Relaxed crystal structures

YF3 (P-3c1), relaxed in r2SCAN0:
{"group": "P-3c1", "cell": {"a": 6.735, "c": 6.913}, "sites": [["Y", "6f", 0.3457, 0, 0.25], ["F", "2a", 0, 0, 0.25], ["F", "4d", "1/3", "2/3", 0.1827], ["F", "12g", 0.0671, 0.3741, 0.9211]]}

Rb3YF6 (I4/mmm), relaxed in r2SCAN0:
{"group": "I4/mmm", "cell": {"a": 7, "c": 9.542}, "sites": [["Rb", "2a", 0, 0, 0], ["Rb", "4d", 0, 0.5, 0.25], ["Y", "2b", 0, 0, 0.5], ["F", "4e", 0, 0, 0.2707], ["F", "8j", 0.194, 0.5, 0]]}

YZrF7 (P21), relaxed in r2SCAN0:
{"group": "P2_1", "cell": {"a": 6.007, "b": 5.755, "c": 8.185, "beta": 103.08}, "sites": [["Y", "2a", 0.1526, 0, 0.1876], ["Zr", "2a", 0.3158, 0.9935, 0.7258], ["F", "2a", 0.0335, 0.2879, 0.0157], ["F", "2a", 0.0712, 0.2347, 0.7082], ["F", "2a", 0.0977, 0.7251, 0.7085], ["F", "2a", 0.2674, -0.0014, 0.4762], ["F", "2a", 0.362, 0.9916, 0.9751], ["F", "2a", 0.4375, 0.255, 0.2637], ["F", "2a", 0.4314, 0.7295, 0.2542]]}

YSnF7 (P21), relaxed in r2SCAN0:
{"group": "P2_1", "cell": {"a": 5.936, "b": 5.674, "c": 8.097, "beta": 102.94}, "sites": [["Y", "2a", 0.1559, 0, 0.189], ["Sn", "2a", 0.3132, -0.0077, 0.7255], ["F", "2a", 0.0675, 0.2263, 0.7057], ["F", "2a", 0.038, 0.2932, 0.0173], ["F", "2a", 0.0965, 0.7274, 0.7048], ["F", "2a", 0.2708, 0.9975, 0.4803], ["F", "2a", 0.3659, 0.9887, 0.9716], ["F", "2a", 0.4451, 0.7336, 0.2566], ["F", "2a", 0.4423, 0.2587, 0.2654]]}

K3YF6 (P21/c), relaxed in r2SCAN0:
{"group": "P2_1/c", "cell": {"a": 6.274, "b": 6.543, "c": 10.797, "beta": 124.2}, "sites": [["K", "2a", 0, 0, 0], ["K", "4e", 0.2226, 0.0548, 0.7428], ["Y", "2d", 0.5, 0, 0.5], ["F", "4e", 0.171, 0.1789, 0.4493], ["F", "4e", 0.2506, 0.7332, 0.4225], ["F", "4e", 0.3968, 0.0641, 0.2758]]}

YHfF7 (P21), relaxed in r2SCAN0:
{"group": "P2_1", "cell": {"a": 5.998, "b": 5.736, "c": 8.167, "beta": 103.01}, "sites": [["Y", "2a", 0.1533, 0, 0.1876], ["Hf", "2a", 0.3153, 0.9929, 0.7257], ["F", "2a", 0.0366, 0.2915, 0.0171], ["F", "2a", 0.0701, 0.2321, 0.7085], ["F", "2a", 0.0985, 0.7245, 0.7086], ["F", "2a", 0.267, -0.0016, 0.4767], ["F", "2a", 0.3621, 0.9905, 0.9746], ["F", "2a", 0.4391, 0.2547, 0.2645], ["F", "2a", 0.4337, 0.7294, 0.2545]]}

LiYF4 (I41/a), relaxed in r2SCAN0:
{"group": "I4_1/a", "origin": 2, "cell": {"a": 5.131, "c": 10.69}, "sites": [["Li", "4a", 0, 0.25, 0.125], ["Y", "4b", 0, 0.25, 0.625], ["F", "16f", 0.1632, 0.0305, 0.7938]]}

KY3F10 (Fm-3m), relaxed in r2SCAN0:
{"group": "Fm-3m", "cell": {"a": 11.494}, "sites": [["K", "8c", 0.25, 0.25, 0.25], ["Y", "24e", 0.26, 0, 0], ["F", "32f", 0.3882, 0.3882, 0.3882], ["F", "48h", 0, 0.1658, 0.1658]]}

BaY2F8 (C2/m), relaxed in r2SCAN0:
{"group": "C2/m", "cell": {"a": 6.952, "b": 10.462, "c": 4.247, "beta": 99.79}, "sites": [["Ba", "2a", 0, 0, 0], ["Y", "4h", 0, 0.3238, 0.5], ["F", "4g", 0, 0.2587, 0], ["F", "4i", 0.3912, 0, 0.2228], ["F", "8j", 0.1871, 0.1401, 0.5623]]}

Ba2YF7 (C2/c), relaxed in r2SCAN0:
{"group": "C2/c", "cell": {"a": 13.563, "b": 6.699, "c": 8.065, "beta": 125.3}, "sites": [["Ba", "8f", 0.1788, 0.0061, 0.2585], ["Y", "4e", 0, 0.5133, 0.25], ["F", "4e", 0, 0.8623, 0.25], ["F", "8f", 0.0823, 0.3626, 0.0751], ["F", "8f", 0.1261, 0.2589, 0.4549], ["F", "8f", 0.1867, 0.3832, 0.862]]}

Rb3YF6 (P21/c), relaxed in r2SCAN0:
{"group": "P2_1/c", "cell": {"a": 6.54, "b": 6.794, "c": 11.279, "beta": 124.69}, "sites": [["Rb", "2a", 0, 0, 0], ["Rb", "4e", 0.2275, 0.0513, 0.7459], ["Y", "2d", 0.5, 0, 0.5], ["F", "4e", 0.187, 0.1771, 0.4526], ["F", "4e", 0.2598, 0.7429, 0.429], ["F", "4e", 0.3935, 0.0555, 0.2826]]}
